Relaxed structures: I-42d SiO2(100) on I4122 CdAs2(110)

3 cells of SiO2(100) on 4 of CdAs2(110), with [010] along [001]; the film is strained by +3.3% and −3.8% in the plane and −0.6% along its normal. The learned potential PET-MAD placed the film on the substrate, for up to three pairs of terminations. DFT then relaxed up to 6 Å on each side of the interface, with the rest of the substrate held and the rest of the film rigid, and the same atoms of each slab alone.

The interface (64 As, 32 Cd, 96 O and 48 Si atoms), relaxed in r2SCAN+rVV10:
240
Lattice="4.7008 0 0 0 22.6184 0 0 0 56" pbc="T T F"
Cd 0.021 11.258 7.229
Cd 0.021 22.567 7.229
As 0.635 4.64 8.568
As 4.064 6.673 8.564
As 0.635 15.949 8.568
As 4.064 17.982 8.564
As 1.862 1.122 8.696
As 2.836 10.188 8.71
As 1.862 12.431 8.696
As 2.836 21.497 8.71
Cd 3.63 2.998 9.743
Cd 3.63 14.307 9.743
Cd 1.07 8.304 9.751
Cd 1.07 19.613 9.751
As 1.734 4.602 10.738
As 2.966 6.702 10.738
As 1.734 15.911 10.738
As 2.966 18.011 10.738
As 0.577 1.075 10.772
As 4.131 10.235 10.782
As 0.577 12.384 10.772
As 4.131 21.544 10.782
Cd 2.35 0 12.517
Cd 0 5.655 12.517
Cd 2.35 11.309 12.517
Cd 0 16.964 12.517
As 4.113 1.071 14.273
As 2.938 4.583 14.273
As 1.763 6.726 14.273
As 0.588 10.238 14.273
As 4.113 12.381 14.273
As 2.938 15.892 14.273
As 1.763 18.035 14.273
As 0.588 21.547 14.273
Cd 1.175 2.827 15.344
Cd 3.526 8.482 15.344
Cd 1.175 14.136 15.344
Cd 3.526 19.791 15.344
As 2.938 1.071 16.415
As 4.113 4.583 16.415
As 0.588 6.726 16.415
As 1.763 10.238 16.415
As 2.938 12.381 16.415
As 4.113 15.892 16.415
As 0.588 18.035 16.415
As 1.763 21.547 16.415
Cd 0 0 18.171
Cd 2.35 5.655 18.171
Cd 0 11.309 18.171
Cd 2.35 16.964 18.171
As 1.763 1.071 19.927
As 0.588 4.583 19.927
As 4.113 6.726 19.927
As 2.938 10.238 19.927
As 1.763 12.381 19.927
As 0.588 15.892 19.927
As 4.113 18.035 19.927
As 2.938 21.547 19.927
Cd 3.526 2.827 20.999
Cd 1.175 8.482 20.999
Cd 3.526 14.136 20.999
Cd 1.175 19.791 20.999
As 0.588 1.071 22.07
As 1.763 4.583 22.07
As 2.938 6.726 22.07
As 4.113 10.238 22.07
As 0.588 12.381 22.07
As 1.763 15.892 22.07
As 2.938 18.035 22.07
As 4.113 21.547 22.07
Cd 0.039 5.762 23.718
Cd 4.654 16.831 23.821
Cd 2.313 22.488 23.834
Cd 2.405 11.411 24.07
As 2.856 4.574 25.221
As 1.835 6.811 25.341
As 1.81 18.017 25.403
As 4.127 1.098 25.483
As 2.883 15.813 25.539
As 0.614 21.608 25.752
As 0.602 10.261 25.857
As 4.129 12.357 26.154
Cd 1.344 2.657 26.407
Cd 3.583 19.688 26.556
Cd 3.457 8.545 26.906
As 4.2 4.472 27.227
As 0.583 6.62 27.402
Cd 1.28 14.216 27.447
As 0.668 18.077 27.55
As 4.105 16.044 27.608
As 3.171 1.321 27.724
As 2.136 21.779 27.72
As 1.583 9.948 28.1
As 2.716 12.059 28.219
Cd 2.471 5.473 28.858
O 1.352 22.139 29.292
Cd 2.541 17.344 29.438
O 1.7 15.32 29.59
O 2.157 7.291 29.962
O 0.057 13.345 30.108
O 4.27 20.493 30.109
Si 3.499 12.444 30.526
Si 0.859 21.326 30.614
Si 1.192 14.343 30.723
Si 3.23 19.39 30.729
O 0.326 5.53 30.819
Si 3.588 4.909 31.184
Si 1.435 6.678 31.225
O 1.964 20.317 31.219
O 2.353 13.319 31.258
O 3.915 11.308 31.619
O 0.502 22.421 31.766
O 3.835 3.48 31.886
O 0.518 15.103 31.991
O 2.574 5.815 32.093
O 0.612 7.737 32.115
O 4.008 18.835 32.071
O 1.881 1.925 32.588
O 2.287 16.921 32.61
O 2.615 9.305 32.658
Si 0.863 0.749 33.026
Si 3.616 10.509 33.011
Si 3.209 2.647 33.135
Si 1.091 16.006 33.194
Si 3.448 17.868 33.223
Si 1.271 8.662 33.253
O 4.241 1.494 33.591
O 0.266 9.864 33.634
O 4.628 16.937 33.813
O 2.953 11.388 34.204
O 2.901 3.676 34.349
O 1.536 22.547 34.253
O 1.669 15.054 34.356
O 2.818 18.776 34.392
O 1.635 7.654 34.46
O 4.596 5.63 34.949
O 4.592 13.181 34.979
O 4.591 20.695 34.971
Si 3.417 4.67 35.523
Si 1.067 6.585 35.522
Si 3.417 12.21 35.523
Si 1.067 14.124 35.522
Si 3.417 19.749 35.523
Si 1.067 21.664 35.522
O 2.241 5.626 36.075
O 2.241 13.165 36.075
O 2.241 20.705 36.075
O 3.95 3.743 36.737
O 0.535 7.512 36.737
O 3.95 11.283 36.737
O 0.535 15.052 36.737
O 3.95 18.822 36.737
O 0.535 22.591 36.737
O 2.241 1.859 37.398
O 2.241 9.398 37.398
O 2.241 16.938 37.398
Si 1.067 0.901 37.951
Si 3.417 2.815 37.951
Si 1.067 8.44 37.951
Si 3.417 10.354 37.951
Si 1.067 15.98 37.951
Si 3.417 17.894 37.951
O 4.591 1.856 38.503
O 4.591 9.396 38.503
O 4.591 16.935 38.503
O 2.885 3.743 39.165
O 1.599 7.513 39.165
O 2.885 11.282 39.165
O 1.599 15.052 39.165
O 2.885 18.822 39.165
O 1.599 22.592 39.165
O 4.591 5.629 39.826
O 4.591 13.168 39.826
O 4.591 20.707 39.826
Si 3.417 4.67 40.379
Si 1.067 6.585 40.379
Si 3.417 12.21 40.379
Si 1.067 14.124 40.379
Si 3.417 19.749 40.379
Si 1.067 21.664 40.379
O 2.241 5.626 40.932
O 2.241 13.165 40.932
O 2.241 20.705 40.932
O 3.95 3.743 41.594
O 0.535 7.512 41.593
O 3.95 11.283 41.594
O 0.535 15.052 41.593
O 3.95 18.822 41.594
O 0.535 22.591 41.593
O 2.241 1.859 42.254
O 2.241 9.398 42.254
O 2.241 16.938 42.254
Si 1.067 0.901 42.808
Si 3.417 2.815 42.807
Si 1.067 8.44 42.808
Si 3.417 10.354 42.807
Si 1.067 15.98 42.808
Si 3.417 17.894 42.807
O 4.591 1.856 43.36
O 4.591 9.396 43.36
O 4.591 16.935 43.36
O 2.872 3.743 44.012
O 1.611 7.521 44.022
O 2.872 11.282 44.012
O 1.611 15.061 44.022
O 2.872 18.822 44.012
O 1.611 22.6 44.022
O 0.007 5.505 44.632
O 0.007 13.045 44.632
O 0.007 20.584 44.632
Si 3.484 4.627 45.222
Si 1.135 6.505 45.178
Si 3.484 12.166 45.222
Si 1.135 14.045 45.178
Si 3.484 19.706 45.222
Si 1.135 21.584 45.178
O 2.37 5.671 45.758
O 2.37 13.211 45.758
O 2.37 20.75 45.758
O 3.986 3.659 46.407
O 0.476 7.409 46.395
O 3.986 11.199 46.407
O 0.476 14.948 46.395
O 3.986 18.738 46.407
O 0.476 22.488 46.395
O 2.145 1.887 46.81
O 2.145 9.426 46.81
O 2.145 16.966 46.81
Si 0.748 1.261 47.093
Si 0.748 8.801 47.093
Si 0.748 16.34 47.093
Si 3.184 2.959 47.691
Si 3.184 10.498 47.691
Si 3.184 18.038 47.691
O 4.36 1.79 48.076
O 4.36 9.329 48.076
O 4.36 16.869 48.076
O 2.47 3.757 48.76
O 2.47 11.297 48.76
O 2.47 18.836 48.76

The strained slab of I-42d SiO2(100) alone (96 O and 48 Si atoms), relaxed in r2SCAN+rVV10:
144
Lattice="4.7008 0 0 0 22.6184 0 0 0 33.6" pbc="T T F"
O 1.965 22.282 7.259
O 1.855 15.819 7.441
O 0.504 13.289 7.697
O 4.584 20.503 7.902
O 2.766 5.77 8.005
Si 1.596 14.475 8.078
Si 1.124 21.59 8.313
Si 3.486 19.894 8.81
O 2.766 13.664 8.893
Si 4.283 13.239 9.02
O 0.485 5.316 9.069
Si 3.647 5.016 9.196
Si 1.72 6.303 9.168
O 2.071 20.42 9.193
O 1.151 7.789 9.446
O 3.559 3.442 9.496
O 3.83 18.532 9.56
O 0.382 22.351 9.575
O 0.469 14.613 9.666
O 4.33 11.814 9.765
O 2.867 9.428 10.245
O 1.646 2.005 10.348
O 1.796 16.983 10.27
O 2.782 5.845 10.354
Si 3.856 10.594 10.748
Si 0.705 0.774 10.752
Si 3.046 2.637 10.802
Si 1.534 8.654 10.776
Si 0.807 15.82 10.777
Si 3.14 17.71 10.796
O 0.491 9.821 11.188
O 4.027 1.437 11.267
O 4.145 16.522 11.251
O 3.01 11.281 11.949
O 1.481 22.596 11.948
O 2.878 3.657 12.049
O 1.613 7.644 12.045
O 1.572 15.063 11.975
O 2.879 18.755 11.999
O 4.608 5.625 12.619
O 4.587 13.191 12.621
O 4.607 20.671 12.623
Si 3.423 4.67 13.18
Si 1.072 6.584 13.179
Si 3.423 12.21 13.18
Si 1.072 14.124 13.179
Si 3.423 19.749 13.18
Si 1.072 21.663 13.179
O 2.246 5.626 13.732
O 2.246 13.165 13.732
O 2.246 20.705 13.732
O 3.955 3.743 14.394
O 0.54 7.512 14.393
O 3.955 11.282 14.394
O 0.54 15.052 14.393
O 3.955 18.822 14.394
O 0.54 22.591 14.393
O 2.247 1.859 15.054
O 2.247 9.398 15.054
O 2.247 16.938 15.054
Si 1.072 0.9 15.608
Si 3.423 2.815 15.607
Si 1.072 8.44 15.608
Si 3.423 10.354 15.607
Si 1.072 15.979 15.608
Si 3.423 17.894 15.607
O 4.597 1.856 16.16
O 4.597 9.395 16.16
O 4.597 16.935 16.16
O 2.891 3.742 16.822
O 1.605 7.513 16.822
O 2.891 11.282 16.822
O 1.605 15.052 16.822
O 2.891 18.821 16.822
O 1.605 22.592 16.822
O 4.597 5.628 17.483
O 4.597 13.168 17.483
O 4.597 20.707 17.483
Si 3.423 4.67 18.036
Si 1.072 6.584 18.036
Si 3.423 12.21 18.036
Si 1.072 14.124 18.036
Si 3.423 19.749 18.036
Si 1.072 21.663 18.036
O 2.246 5.626 18.588
O 2.246 13.165 18.588
O 2.246 20.705 18.588
O 0.54 7.512 19.25
O 0.54 15.052 19.25
O 0.54 22.591 19.25
O 3.955 3.743 19.25
O 3.955 11.282 19.25
O 3.955 18.822 19.25
O 2.247 1.859 19.911
O 2.247 9.398 19.911
O 2.247 16.938 19.911
Si 1.072 0.9 20.464
Si 3.423 2.815 20.464
Si 1.072 8.44 20.464
Si 3.423 10.354 20.464
Si 1.072 15.979 20.464
Si 3.423 17.894 20.464
O 4.597 1.856 21.017
O 4.597 9.395 21.017
O 4.597 16.935 21.017
O 2.877 3.742 21.669
O 1.616 7.521 21.679
O 2.877 11.282 21.669
O 1.616 15.061 21.679
O 2.877 18.821 21.669
O 1.616 22.6 21.679
O 0.013 5.505 22.288
O 0.013 13.045 22.288
O 0.013 20.584 22.288
Si 1.141 6.505 22.835
Si 1.141 14.045 22.835
Si 1.141 21.584 22.835
Si 3.49 4.627 22.879
Si 3.49 12.166 22.879
Si 3.49 19.706 22.879
O 2.375 5.671 23.415
O 2.375 13.21 23.415
O 2.375 20.75 23.415
O 3.992 3.659 24.064
O 0.482 7.409 24.051
O 3.992 11.199 24.064
O 0.482 14.948 24.051
O 3.992 18.738 24.064
O 0.482 22.488 24.051
O 2.151 1.887 24.467
O 2.151 9.426 24.467
O 2.151 16.966 24.467
Si 0.753 1.261 24.75
Si 0.753 8.8 24.75
Si 0.753 16.34 24.75
Si 3.189 2.959 25.348
Si 3.189 10.498 25.348
Si 3.189 18.038 25.348
O 4.365 1.79 25.733
O 4.365 9.329 25.733
O 4.365 16.869 25.733
O 2.475 3.757 26.417
O 2.475 11.297 26.417
O 2.475 18.836 26.417
